Relaxed structures from a DFT study of W at the Σ11 (113)[1-10] symmetric tilt grain boundary in bcc Mo

They can include metastable forms and reference structures, such as a clean host or a free molecule. Learned potentials proposed many of the starting structures, and made any amorphous part.

A periodic cell (Mo167W), relaxed in r2SCAN with the first 24 atoms held:
168
Lattice="6.6838 7.3892 0 -6.6838 7.3892 0 0 0 27.1508" pbc="T T T"
Mo -1.114 4.393 0.204
Mo 3.342 4.393 0.204
Mo -5.57 7.175 0.159
Mo -1.114 7.175 0.159
Mo 3.342 7.175 0.159
Mo 1.114 11.782 0.204
Mo -1.114 1.754 0.411
Mo -3.342 9.143 0.411
Mo 1.114 9.143 0.411
Mo -3.342 6.43 1.465
Mo 1.114 6.43 1.465
Mo 5.57 6.43 1.465
Mo -3.342 3.718 1.669
Mo 1.114 3.717 1.669
Mo -1.114 11.107 1.669
Mo -5.57 8.432 25.178
Mo -1.114 8.432 25.178
Mo 3.342 8.432 25.178
Mo 1.114 3.627 25.896
Mo -1.114 11.016 25.896
Mo 3.342 11.016 25.896
Mo -3.342 6.364 26.037
Mo 1.114 6.364 26.037
Mo 5.57 6.364 26.037
Mo -5.57 8.521 2.287
Mo -1.114 8.521 2.287
Mo 3.342 8.521 2.287
Mo -1.115 5.723 2.753
Mo 3.341 5.723 2.753
Mo 1.113 13.113 2.753
Mo -1.115 3.081 3.09
Mo -3.343 10.471 3.089
Mo 1.113 10.471 3.089
Mo -3.342 7.8 3.659
Mo 1.114 7.801 3.659
Mo 5.57 7.8 3.659
Mo -3.343 5.056 4.15
Mo 1.113 5.056 4.15
Mo -1.115 12.445 4.15
Mo 1.115 2.417 4.575
Mo -1.113 9.807 4.575
Mo 3.343 9.807 4.575
Mo -5.57 7.101 5.078
Mo -1.114 7.101 5.077
Mo 3.342 7.101 5.078
Mo -1.114 4.417 5.553
Mo 3.342 4.417 5.553
Mo 1.114 11.806 5.553
Mo -1.114 1.751 6
Mo -3.342 9.14 6
Mo 1.114 9.14 6
Mo -3.341 6.445 6.487
Mo 1.116 6.445 6.487
Mo 5.571 6.445 6.487
Mo -3.341 3.753 6.973
Mo 1.115 3.754 6.973
Mo -1.113 11.143 6.973
Mo -5.569 8.46 7.45
Mo -1.113 8.46 7.449
Mo 3.343 8.46 7.45
Mo -1.113 5.759 7.937
Mo 3.343 5.759 7.938
Mo 1.115 13.148 7.938
Mo -1.111 3.093 8.394
Mo -3.339 10.482 8.394
Mo 1.116 10.482 8.394
Mo -3.341 7.807 8.85
Mo 1.116 7.807 8.85
Mo 5.571 7.807 8.851
Mo -3.341 5.089 9.362
Mo 1.116 5.089 9.362
Mo -1.113 12.478 9.363
Mo 1.116 2.465 9.809
Mo -1.112 9.852 9.809
Mo 3.345 9.854 9.809
Mo -5.568 7.096 10.255
Mo -1.112 7.097 10.252
Mo 3.344 7.096 10.255
Mo -1.111 4.429 10.895
Mo 3.346 4.427 10.895
Mo 1.117 11.816 10.895
Mo -1.111 1.785 11.191
Mo -3.339 9.172 11.191
Mo 1.117 9.172 11.191
Mo -3.341 6.362 11.601
Mo 1.118 6.362 11.601
Mo 5.573 6.362 11.603
Mo -3.338 3.784 12.324
Mo 1.115 3.784 12.324
Mo -1.111 11.17 12.322
Mo -5.569 8.433 12.459
Mo -1.111 8.425 12.459
Mo 3.346 8.433 12.459
Mo -3.34 7.625 13.732
Mo 1.121 7.625 13.732
Mo 5.574 7.625 13.733
Mo -1.112 3.019 13.784
Mo -3.339 10.404 13.777
Mo 1.115 10.404 13.777
Mo -1.112 5.657 14.031
Mo 3.346 5.654 13.986
Mo 1.114 13.043 13.986
Mo -5.563 8.365 15.039
Mo -1.109 8.371 15.037
Mo 3.345 8.364 15.039
Mo 1.123 3.684 15.243
Mo -1.111 11.078 15.242
Mo 3.339 11.073 15.243
Mo -3.34 6.274 15.859
Mo 1.117 6.274 15.859
Mo 5.572 6.273 15.86
Mo -1.111 1.679 16.327
Mo -3.339 9.072 16.33
Mo 1.117 9.072 16.33
W -1.111 4.329 16.662
Mo 3.347 4.324 16.665
Mo 1.115 11.714 16.665
Mo -5.568 6.995 17.234
Mo -1.111 6.998 17.234
Mo 3.345 6.995 17.234
Mo 1.116 2.351 17.724
Mo -1.11 9.74 17.725
Mo 3.347 9.74 17.724
Mo -3.341 4.989 18.15
Mo 1.115 4.989 18.15
Mo -1.113 12.378 18.15
Mo -3.341 7.695 18.653
Mo 1.117 7.695 18.653
Mo 5.572 7.694 18.652
Mo -1.112 2.991 19.126
Mo -3.34 10.379 19.129
Mo 1.116 10.379 19.129
Mo -1.112 5.654 19.574
Mo 3.344 5.656 19.576
Mo 1.115 13.045 19.576
Mo -5.569 8.351 20.063
Mo -1.113 8.35 20.063
Mo 3.343 8.351 20.063
Mo 1.116 3.653 20.549
Mo -1.113 11.041 20.549
Mo 3.343 11.042 20.549
Mo -3.342 6.336 21.025
Mo 1.115 6.336 21.025
Mo 5.571 6.336 21.025
Mo -1.112 1.647 21.513
Mo -3.34 9.037 21.513
Mo 1.116 9.037 21.513
Mo -1.114 4.314 21.969
Mo 3.342 4.314 21.969
Mo 1.114 11.703 21.969
Mo -5.568 6.989 22.426
Mo -1.113 6.988 22.425
Mo 3.343 6.989 22.426
Mo 1.115 2.318 22.939
Mo -1.113 9.707 22.938
Mo 3.343 9.707 22.939
Mo -3.343 4.943 23.384
Mo 1.113 4.943 23.384
Mo -1.115 12.333 23.384
Mo -3.342 7.699 23.831
Mo 1.114 7.699 23.831
Mo 5.57 7.699 23.831
Mo -1.114 2.979 24.47
Mo -3.342 10.368 24.471
Mo 1.114 10.367 24.471
Mo -1.113 5.625 24.766
Mo 3.343 5.624 24.767
Mo 1.115 13.014 24.766

A periodic cell (Mo167W), relaxed in r2SCAN with the first 24 atoms held:
168
Lattice="6.6838 7.3892 0 -6.6838 7.3892 0 0 0 27.1508" pbc="T T T"
Mo -1.114 4.393 0.204
Mo 3.342 4.393 0.204
Mo -5.57 7.175 0.159
Mo -1.114 7.175 0.159
Mo 3.342 7.175 0.159
Mo 1.114 11.782 0.204
Mo -1.114 1.754 0.411
Mo -3.342 9.143 0.411
Mo 1.114 9.143 0.411
Mo -3.342 6.43 1.465
Mo 1.114 6.43 1.465
Mo 5.57 6.43 1.465
Mo -3.342 3.718 1.669
Mo 1.114 3.717 1.669
Mo -1.114 11.107 1.669
Mo -5.57 8.432 25.178
Mo -1.114 8.432 25.178
Mo 3.342 8.432 25.178
Mo 1.114 3.627 25.896
Mo -1.114 11.016 25.896
Mo 3.342 11.016 25.896
Mo -3.342 6.364 26.037
Mo 1.114 6.364 26.037
Mo 5.57 6.364 26.037
Mo -5.57 8.521 2.287
Mo -1.114 8.521 2.287
Mo 3.342 8.521 2.287
Mo -1.115 5.723 2.754
Mo 3.341 5.723 2.753
Mo 1.113 13.112 2.753
Mo -1.115 3.082 3.09
Mo -3.343 10.47 3.09
Mo 1.113 10.47 3.09
Mo -3.342 7.8 3.66
Mo 1.114 7.8 3.66
Mo 5.57 7.8 3.659
Mo -1.115 12.445 4.15
Mo -3.343 5.056 4.15
Mo 1.113 5.056 4.15
Mo 1.115 2.417 4.575
Mo -1.113 9.806 4.575
Mo 3.343 9.806 4.575
Mo -5.569 7.101 5.078
Mo -1.114 7.1 5.079
Mo 3.342 7.101 5.078
Mo -1.114 4.416 5.553
Mo 3.342 4.416 5.553
Mo 1.114 11.805 5.553
Mo -1.114 1.75 6
Mo -3.341 9.139 6.001
Mo 1.114 9.139 6.001
Mo -3.34 6.444 6.488
Mo 1.115 6.444 6.488
Mo 5.571 6.445 6.487
Mo -3.341 3.753 6.973
Mo 1.115 3.753 6.973
Mo -1.113 11.142 6.973
Mo -5.568 8.458 7.45
Mo 3.343 8.459 7.45
Mo -1.113 8.458 7.451
Mo -1.112 5.756 7.94
Mo 3.344 5.758 7.937
Mo 1.115 13.147 7.937
Mo -1.111 3.092 8.395
Mo -3.339 10.482 8.394
Mo 1.116 10.482 8.394
Mo -3.341 7.806 8.852
Mo 1.116 7.806 8.852
Mo 5.572 7.805 8.851
Mo -3.34 5.086 9.363
Mo 1.115 5.086 9.363
Mo -1.112 12.477 9.362
Mo 1.115 2.462 9.809
Mo -1.111 9.854 9.807
Mo 3.346 9.851 9.809
Mo -5.567 7.095 10.255
Mo -1.112 7.097 10.259
Mo 3.343 7.095 10.255
W -1.111 4.428 10.896
Mo 3.346 4.428 10.894
Mo 1.116 11.817 10.894
Mo -1.111 1.776 11.193
Mo -3.338 9.171 11.191
Mo 1.117 9.171 11.191
Mo -3.333 6.358 11.607
Mo 1.111 6.358 11.607
Mo 5.573 6.36 11.602
Mo -3.342 3.777 12.321
Mo 1.12 3.777 12.32
Mo -1.111 11.173 12.322
Mo -5.563 8.424 12.461
Mo -1.111 8.441 12.463
Mo 3.341 8.424 12.461
Mo -3.333 7.625 13.737
Mo 1.115 7.625 13.737
Mo 5.575 7.623 13.734
Mo -1.112 3.015 13.771
Mo -3.339 10.406 13.779
Mo 1.116 10.407 13.78
Mo -1.112 5.647 13.936
Mo 3.346 5.657 13.99
Mo 1.114 13.046 13.991
Mo -5.565 8.372 15.04
Mo -1.109 8.372 15.043
Mo 3.346 8.372 15.04
Mo -3.336 3.694 15.24
Mo 1.114 3.694 15.24
Mo -1.111 11.081 15.244
Mo -3.338 6.278 15.862
Mo 1.115 6.278 15.862
Mo 5.573 6.279 15.862
Mo -1.111 1.688 16.328
Mo -3.339 9.078 16.329
Mo 1.118 9.078 16.329
Mo -1.111 4.329 16.662
Mo 3.344 4.329 16.664
Mo 1.118 11.718 16.664
Mo -5.567 6.999 17.234
Mo -1.111 6.999 17.234
Mo 3.344 6.999 17.234
Mo 1.117 2.354 17.724
Mo -1.11 9.744 17.725
Mo 3.346 9.743 17.724
Mo -3.341 4.993 18.149
Mo 1.115 4.993 18.149
Mo -1.113 12.382 18.15
Mo -3.34 7.698 18.653
Mo 1.116 7.698 18.653
Mo 5.572 7.698 18.653
Mo -1.112 2.993 19.128
Mo -3.34 10.382 19.128
Mo 1.117 10.382 19.128
Mo -1.112 5.658 19.575
Mo 3.343 5.658 19.575
Mo 1.116 13.047 19.575
Mo -5.569 8.353 20.062
Mo -1.113 8.353 20.062
Mo 3.344 8.353 20.062
Mo 1.115 3.655 20.548
Mo -1.112 11.044 20.549
Mo 3.344 11.044 20.548
Mo -3.341 6.338 21.025
Mo 1.115 6.338 21.025
Mo 5.571 6.338 21.025
Mo -1.112 1.65 21.513
Mo -3.34 9.039 21.513
Mo 1.116 9.039 21.513
Mo -1.114 4.316 21.968
Mo 3.342 4.316 21.968
Mo 1.114 11.705 21.968
Mo -5.569 6.99 22.426
Mo -1.113 6.99 22.426
Mo 3.343 6.99 22.426
Mo 1.115 2.319 22.938
Mo -1.113 9.709 22.938
Mo 3.343 9.709 22.938
Mo -3.342 4.944 23.384
Mo 1.113 4.945 23.384
Mo -1.114 12.334 23.384
Mo -3.342 7.7 23.831
Mo 1.114 7.7 23.831
Mo 5.57 7.7 23.831
Mo -1.114 2.979 24.471
Mo -3.342 10.368 24.471
Mo 1.114 10.368 24.471
Mo -1.113 5.625 24.766
Mo 3.343 5.625 24.766
Mo 1.115 13.014 24.766

A periodic cell (Mo167W), relaxed in r2SCAN with the first 24 atoms held:
168
Lattice="6.6838 7.3892 0 -6.6838 7.3892 0 0 0 27.1508" pbc="T T T"
Mo -1.114 4.393 0.204
Mo 3.342 4.393 0.204
Mo -5.57 7.175 0.159
Mo -1.114 7.175 0.159
Mo 3.342 7.175 0.159
Mo 1.114 11.782 0.204
Mo -1.114 1.754 0.411
Mo -3.342 9.143 0.411
Mo 1.114 9.143 0.411
Mo -3.342 6.43 1.465
Mo 1.114 6.43 1.465
Mo 5.57 6.43 1.465
Mo -3.342 3.718 1.669
Mo 1.114 3.717 1.669
Mo -1.114 11.107 1.669
Mo -5.57 8.432 25.178
Mo -1.114 8.432 25.178
Mo 3.342 8.432 25.178
Mo 1.114 3.627 25.896
Mo -1.114 11.016 25.896
Mo 3.342 11.016 25.896
Mo -3.342 6.364 26.037
Mo 1.114 6.364 26.037
Mo 5.57 6.364 26.037
Mo -5.57 8.522 2.287
Mo -1.114 8.521 2.287
Mo 3.342 8.521 2.287
Mo -1.115 5.723 2.753
Mo 3.341 5.723 2.753
Mo 1.113 13.112 2.752
Mo -1.115 3.082 3.09
Mo -3.343 10.471 3.09
Mo 1.113 10.47 3.09
Mo -3.342 7.8 3.659
Mo 1.114 7.801 3.659
Mo 5.57 7.8 3.659
Mo -3.342 5.056 4.15
Mo -1.116 12.445 4.15
Mo 1.113 5.056 4.15
Mo 1.115 2.417 4.575
Mo -1.113 9.807 4.575
Mo 3.343 9.806 4.575
Mo -5.57 7.1 5.077
Mo -1.114 7.101 5.077
Mo 3.342 7.101 5.077
Mo -1.114 4.417 5.553
Mo 3.342 4.417 5.553
Mo 1.114 11.806 5.552
Mo -1.114 1.75 5.999
Mo -3.341 9.139 5.999
Mo 1.114 9.139 6
Mo -3.34 6.445 6.487
Mo 1.115 6.445 6.487
Mo 5.571 6.445 6.487
Mo -3.342 3.753 6.973
Mo 1.115 3.753 6.975
Mo -1.112 11.143 6.973
Mo -5.569 8.458 7.447
Mo -1.113 8.459 7.45
Mo 3.343 8.459 7.45
Mo -1.114 5.76 7.937
Mo 3.345 5.76 7.937
Mo 1.115 13.146 7.938
Mo -1.113 3.094 8.393
Mo -3.338 10.483 8.393
Mo 1.116 10.483 8.393
Mo -3.341 7.807 8.851
Mo 1.116 7.807 8.851
Mo 5.572 7.807 8.851
Mo -3.341 5.088 9.363
Mo 1.115 5.093 9.361
Mo -1.113 12.477 9.363
W 1.117 2.461 9.812
Mo -1.11 9.852 9.809
Mo 3.343 9.852 9.809
Mo -5.568 7.096 10.255
Mo -1.111 7.095 10.255
Mo 3.344 7.095 10.255
Mo -1.11 4.425 10.892
Mo 3.344 4.425 10.893
Mo 1.117 11.816 10.896
Mo -1.116 1.78 11.192
Mo -3.334 9.169 11.192
Mo 1.117 9.172 11.191
Mo -3.338 6.36 11.603
Mo 1.117 6.363 11.605
Mo 5.571 6.36 11.603
Mo -3.339 3.783 12.323
Mo 1.116 3.78 12.316
Mo -1.111 11.172 12.323
Mo -5.567 8.43 12.461
Mo -1.11 8.43 12.462
Mo 3.343 8.43 12.462
Mo -3.335 7.621 13.734
Mo 1.119 7.626 13.735
Mo 5.573 7.623 13.734
Mo -1.113 3.016 13.779
Mo -3.339 10.404 13.779
Mo 1.116 10.406 13.779
Mo -1.112 5.654 13.998
Mo 3.344 5.654 13.991
Mo 1.115 13.044 13.996
Mo -5.565 8.367 15.04
Mo -1.109 8.367 15.041
Mo 3.347 8.367 15.042
Mo 1.117 3.688 15.241
Mo -1.111 11.077 15.244
Mo 3.345 11.077 15.244
Mo -3.339 6.274 15.862
Mo 1.117 6.273 15.862
Mo 5.572 6.274 15.862
Mo -1.111 1.683 16.329
Mo -3.339 9.072 16.329
Mo 1.117 9.072 16.33
Mo -1.111 4.324 16.666
Mo 3.345 4.323 16.665
Mo 1.117 11.713 16.666
Mo -5.567 6.995 17.234
Mo -1.111 6.994 17.234
Mo 3.344 6.995 17.235
Mo 1.118 2.349 17.725
Mo -1.111 9.739 17.726
Mo 3.345 9.739 17.726
Mo -3.341 4.988 18.151
Mo 1.115 4.988 18.15
Mo -1.113 12.378 18.151
Mo -3.34 7.694 18.653
Mo 1.116 7.693 18.653
Mo 5.572 7.694 18.653
Mo -1.112 2.989 19.129
Mo -3.34 10.378 19.129
Mo 1.116 10.378 19.13
Mo -1.112 5.655 19.576
Mo 3.343 5.655 19.576
Mo 1.116 13.044 19.576
Mo -5.569 8.35 20.063
Mo -1.113 8.35 20.063
Mo 3.343 8.35 20.064
Mo 1.115 3.652 20.549
Mo -1.113 11.041 20.549
Mo 3.344 11.041 20.549
Mo -3.341 6.335 21.025
Mo 1.115 6.335 21.025
Mo 5.571 6.335 21.025
Mo -1.112 1.647 21.514
Mo -3.34 9.037 21.513
Mo 1.116 9.037 21.514
Mo -1.114 4.313 21.969
Mo 3.342 4.313 21.969
Mo 1.114 11.703 21.969
Mo -5.569 6.988 22.426
Mo -1.113 6.988 22.426
Mo 3.343 6.988 22.426
Mo 1.115 2.318 22.939
Mo -1.113 9.707 22.939
Mo 3.343 9.707 22.939
Mo -3.343 4.943 23.385
Mo 1.113 4.943 23.384
Mo -1.115 12.332 23.385
Mo -3.342 7.699 23.831
Mo 1.114 7.699 23.831
Mo 5.57 7.699 23.831
Mo -1.114 2.978 24.471
Mo -3.342 10.367 24.471
Mo 1.114 10.367 24.471
Mo -1.113 5.624 24.766
Mo 3.343 5.624 24.766
Mo 1.115 13.014 24.766

A periodic cell (Mo167W), relaxed in r2SCAN with the first 24 atoms held:
168
Lattice="6.6838 7.3892 0 -6.6838 7.3892 0 0 0 27.1508" pbc="T T T"
Mo -1.114 4.393 0.204
Mo 3.342 4.393 0.204
Mo -5.57 7.175 0.159
Mo -1.114 7.175 0.159
Mo 3.342 7.175 0.159
Mo 1.114 11.782 0.204
Mo -1.114 1.754 0.411
Mo -3.342 9.143 0.411
Mo 1.114 9.143 0.411
Mo -3.342 6.43 1.465
Mo 1.114 6.43 1.465
Mo 5.57 6.43 1.465
Mo -3.342 3.718 1.669
Mo 1.114 3.717 1.669
Mo -1.114 11.107 1.669
Mo -5.57 8.432 25.178
Mo -1.114 8.432 25.178
Mo 3.342 8.432 25.178
Mo 1.114 3.627 25.896
Mo -1.114 11.016 25.896
Mo 3.342 11.016 25.896
Mo -3.342 6.364 26.037
Mo 1.114 6.364 26.037
Mo 5.57 6.364 26.037
Mo -5.57 8.521 2.287
Mo -1.114 8.521 2.287
Mo 3.342 8.521 2.287
Mo -1.115 5.723 2.753
Mo 3.341 5.723 2.753
Mo 1.113 13.112 2.753
Mo -1.115 3.081 3.09
Mo -3.343 10.47 3.089
Mo 1.113 10.47 3.09
Mo -3.342 7.8 3.659
Mo 1.114 7.8 3.659
Mo 5.57 7.8 3.659
Mo -3.343 5.055 4.149
Mo 1.113 5.055 4.15
Mo -1.115 12.444 4.15
Mo 1.115 2.416 4.575
Mo -1.113 9.806 4.575
Mo 3.343 9.806 4.575
Mo -5.57 7.1 5.078
Mo -1.114 7.1 5.078
Mo 3.342 7.1 5.078
Mo -1.114 4.415 5.553
Mo 3.342 4.416 5.553
Mo 1.114 11.805 5.553
Mo -1.114 1.749 6
Mo -3.342 9.139 6
Mo 1.114 9.139 6
Mo -3.341 6.444 6.487
Mo 1.116 6.444 6.487
Mo 5.571 6.444 6.487
Mo -3.341 3.752 6.972
Mo 1.115 3.752 6.974
Mo -1.113 11.142 6.974
Mo -5.569 8.458 7.449
Mo -1.113 8.458 7.449
Mo 3.343 8.458 7.45
Mo -1.112 5.757 7.937
Mo 3.343 5.757 7.939
Mo 1.115 13.146 7.937
Mo -1.112 3.092 8.393
Mo -3.34 10.481 8.394
Mo 1.117 10.481 8.393
Mo -3.341 7.806 8.85
Mo 1.116 7.805 8.851
Mo 5.571 7.805 8.851
Mo -3.341 5.087 9.361
Mo 1.115 5.087 9.364
Mo -1.113 12.476 9.364
Mo 1.116 2.462 9.808
Mo -1.111 9.851 9.808
Mo 3.344 9.851 9.808
Mo -5.569 7.095 10.254
Mo -1.111 7.095 10.254
Mo 3.344 7.094 10.256
Mo -1.111 4.426 10.895
Mo 3.345 4.424 10.9
Mo 1.117 11.815 10.895
Mo -1.111 1.781 11.19
Mo -3.339 9.169 11.193
Mo 1.117 9.171 11.19
Mo -3.34 6.359 11.596
Mo 1.116 6.361 11.604
Mo 5.573 6.361 11.604
Mo -3.34 3.782 12.323
Mo 1.117 3.778 12.323
Mo -1.112 11.166 12.323
Mo -5.565 8.429 12.46
Mo -1.114 8.428 12.46
Mo 3.345 8.431 12.459
Mo -3.339 7.609 13.733
Mo 1.118 7.627 13.733
Mo 5.575 7.626 13.734
Mo -1.115 3.016 13.778
W -3.34 10.394 13.778
Mo 1.118 10.405 13.778
Mo -1.103 5.651 13.989
Mo 3.343 5.653 13.994
Mo 1.106 13.04 13.987
Mo -5.564 8.367 15.04
Mo -1.112 8.367 15.04
Mo 3.346 8.369 15.04
Mo -3.339 3.691 15.242
Mo 1.116 3.686 15.243
Mo -1.111 11.075 15.243
Mo -3.34 6.274 15.868
Mo 1.115 6.276 15.859
Mo 5.573 6.275 15.86
Mo -1.112 1.684 16.329
Mo -3.339 9.072 16.327
Mo 1.117 9.073 16.329
Mo -1.112 4.325 16.665
Mo 3.344 4.322 16.66
Mo 1.117 11.714 16.666
Mo -5.569 6.996 17.234
Mo -1.111 6.996 17.235
Mo 3.344 6.995 17.232
Mo 1.117 2.35 17.725
Mo -1.11 9.739 17.725
Mo 3.345 9.739 17.725
Mo 1.115 4.989 18.149
Mo -1.113 12.378 18.149
Mo -3.341 4.989 18.151
Mo -3.341 7.695 18.654
Mo 1.116 7.694 18.652
Mo 5.571 7.694 18.652
Mo -1.112 2.99 19.129
Mo -3.34 10.379 19.128
Mo 1.116 10.379 19.129
Mo -1.112 5.655 19.576
Mo 3.343 5.654 19.574
Mo 1.115 13.044 19.576
Mo 3.343 8.35 20.063
Mo -5.569 8.35 20.063
Mo -1.113 8.35 20.063
Mo 1.115 3.652 20.548
Mo -1.113 11.042 20.548
Mo 3.343 11.041 20.549
Mo -3.341 6.335 21.026
Mo 1.115 6.335 21.025
Mo 5.57 6.335 21.025
Mo -1.112 1.647 21.513
Mo -3.34 9.037 21.513
Mo 1.115 9.037 21.513
Mo -1.114 4.314 21.969
Mo 3.342 4.314 21.969
Mo 1.114 11.703 21.969
Mo -5.569 6.988 22.426
Mo -1.113 6.988 22.426
Mo 3.343 6.988 22.426
Mo 1.115 2.318 22.939
Mo -1.113 9.707 22.938
Mo 3.343 9.707 22.938
Mo -3.343 4.943 23.384
Mo 1.113 4.943 23.384
Mo -1.115 12.332 23.384
Mo -3.342 7.699 23.831
Mo 1.114 7.699 23.831
Mo 5.57 7.699 23.831
Mo -1.114 2.978 24.471
Mo -3.342 10.368 24.471
Mo 1.113 10.367 24.471
Mo -1.113 5.625 24.766
Mo 3.343 5.624 24.766
Mo 1.115 13.014 24.766

A periodic cell (Mo167W), relaxed in r2SCAN with the first 24 atoms held:
168
Lattice="6.6838 7.3892 0 -6.6838 7.3892 0 0 0 27.1508" pbc="T T T"
Mo -1.114 4.393 0.204
Mo 3.342 4.393 0.204
Mo -5.57 7.175 0.159
Mo -1.114 7.175 0.159
Mo 3.342 7.175 0.159
Mo 1.114 11.782 0.204
Mo -1.114 1.754 0.411
Mo -3.342 9.143 0.411
Mo 1.114 9.143 0.411
Mo -3.342 6.43 1.465
Mo 1.114 6.43 1.465
Mo 5.57 6.43 1.465
Mo -3.342 3.718 1.669
Mo 1.114 3.717 1.669
Mo -1.114 11.107 1.669
Mo -5.57 8.432 25.178
Mo -1.114 8.432 25.178
Mo 3.342 8.432 25.178
Mo 1.114 3.627 25.896
Mo -1.114 11.016 25.896
Mo 3.342 11.016 25.896
Mo -3.342 6.364 26.037
Mo 1.114 6.364 26.037
Mo 5.57 6.364 26.037
Mo -5.57 8.512 2.288
Mo -1.114 8.512 2.288
Mo 3.342 8.512 2.288
Mo -1.114 5.712 2.752
Mo 3.341 5.712 2.752
Mo 1.114 13.101 2.752
Mo -1.115 3.066 3.087
Mo -3.343 10.455 3.087
Mo 1.113 10.455 3.087
Mo -3.342 7.78 3.662
Mo 1.114 7.781 3.662
Mo 5.57 7.78 3.662
Mo -3.342 5.035 4.146
Mo 1.114 5.035 4.146
Mo -1.114 12.424 4.147
Mo 1.115 2.393 4.571
Mo -1.113 9.783 4.572
Mo 3.343 9.783 4.572
Mo -5.569 7.074 5.075
Mo -1.113 7.074 5.075
Mo 3.343 7.074 5.075
Mo -1.114 4.386 5.547
Mo 3.342 4.386 5.547
Mo 1.114 11.776 5.548
Mo -1.114 1.716 6.003
Mo -3.341 9.105 6.003
Mo 1.115 9.104 6.004
Mo -3.34 6.407 6.488
Mo 1.116 6.407 6.489
Mo 5.571 6.407 6.488
Mo -3.341 3.715 6.968
Mo 1.115 3.715 6.966
Mo -1.112 11.105 6.968
Mo -5.569 8.415 7.445
Mo -1.112 8.415 7.446
Mo 3.342 8.415 7.446
Mo -1.113 5.716 7.931
Mo 3.345 5.716 7.931
Mo 1.116 13.105 7.931
Mo -1.112 3.045 8.388
Mo -3.339 10.434 8.388
Mo 1.116 10.434 8.389
Mo -3.34 7.748 8.86
Mo 1.116 7.746 8.864
Mo 5.571 7.748 8.86
Mo -3.341 5.038 9.362
Mo 1.115 5.036 9.36
Mo -1.112 12.427 9.362
Mo 1.117 2.395 9.789
Mo -1.112 9.788 9.79
Mo 3.345 9.788 9.79
Mo -5.567 7.043 10.27
Mo -1.111 7.042 10.272
Mo 3.344 7.042 10.272
Mo -1.111 4.366 10.849
Mo 3.346 4.366 10.849
Mo 1.117 11.758 10.849
Mo -1.112 1.721 11.185
Mo -3.337 9.11 11.185
Mo 1.117 9.106 11.184
Mo -3.342 6.311 11.639
Mo 5.575 6.31 11.64
W 1.117 6.308 11.659
Mo -3.342 3.722 12.27
Mo 1.116 3.709 12.265
Mo -1.109 11.111 12.27
Mo -5.566 8.392 12.47
Mo -1.11 8.397 12.473
Mo 3.345 8.397 12.474
Mo -1.085 5.671 13.49
Mo 3.317 5.671 13.489
Mo 1.116 13.046 13.562
Mo -1.111 3.018 13.732
Mo -3.34 10.407 13.732
Mo 1.116 10.416 13.735
Mo -3.34 7.622 13.773
Mo 5.576 7.62 13.773
Mo 1.118 7.66 13.798
Mo -5.565 8.412 15.053
Mo -1.117 8.408 15.058
Mo 3.354 8.408 15.058
Mo -3.335 3.755 15.19
Mo 1.117 3.754 15.191
Mo -1.114 11.144 15.191
Mo -3.342 6.331 15.904
Mo 1.117 6.33 15.906
Mo 5.575 6.331 15.904
Mo -1.11 1.747 16.325
Mo -3.34 9.136 16.325
Mo 1.117 9.143 16.329
Mo -1.111 4.388 16.62
Mo 3.345 4.388 16.62
Mo 1.117 11.776 16.621
Mo -5.567 7.05 17.25
Mo -1.111 7.05 17.254
Mo 3.344 7.05 17.253
Mo 1.118 2.417 17.709
Mo -1.112 9.807 17.711
Mo 3.347 9.807 17.711
Mo -3.34 5.04 18.15
Mo 1.116 5.04 18.15
Mo -1.112 12.429 18.15
Mo -3.34 7.753 18.664
Mo 1.116 7.753 18.665
Mo 5.572 7.753 18.665
Mo -1.111 3.036 19.125
Mo -3.34 10.426 19.126
Mo 1.117 10.426 19.127
Mo -1.113 5.696 19.572
Mo 3.343 5.696 19.572
Mo 1.115 13.085 19.57
Mo -5.568 8.394 20.061
Mo -1.112 8.395 20.062
Mo 3.344 8.395 20.062
Mo 1.116 3.689 20.545
Mo -1.112 11.079 20.545
Mo 3.344 11.079 20.545
Mo -3.341 6.372 21.026
Mo 1.115 6.372 21.027
Mo 5.571 6.372 21.027
Mo -1.112 1.682 21.518
Mo -3.34 9.072 21.518
Mo 1.116 9.072 21.518
Mo -1.113 4.342 21.964
Mo 3.342 4.342 21.964
Mo 1.115 11.732 21.965
Mo -5.569 7.014 22.423
Mo -1.113 7.014 22.423
Mo 3.343 7.014 22.423
Mo 1.116 2.34 22.938
Mo -1.113 9.729 22.938
Mo 3.344 9.729 22.938
Mo -3.343 4.963 23.382
Mo 1.114 4.963 23.382
Mo -1.114 12.352 23.382
Mo -3.342 7.717 23.834
Mo 1.114 7.717 23.834
Mo 5.57 7.717 23.834
Mo -1.114 2.993 24.471
Mo -3.342 10.382 24.471
Mo 1.114 10.382 24.471
Mo -1.113 5.634 24.765
Mo 3.343 5.634 24.765
Mo 1.115 13.023 24.766
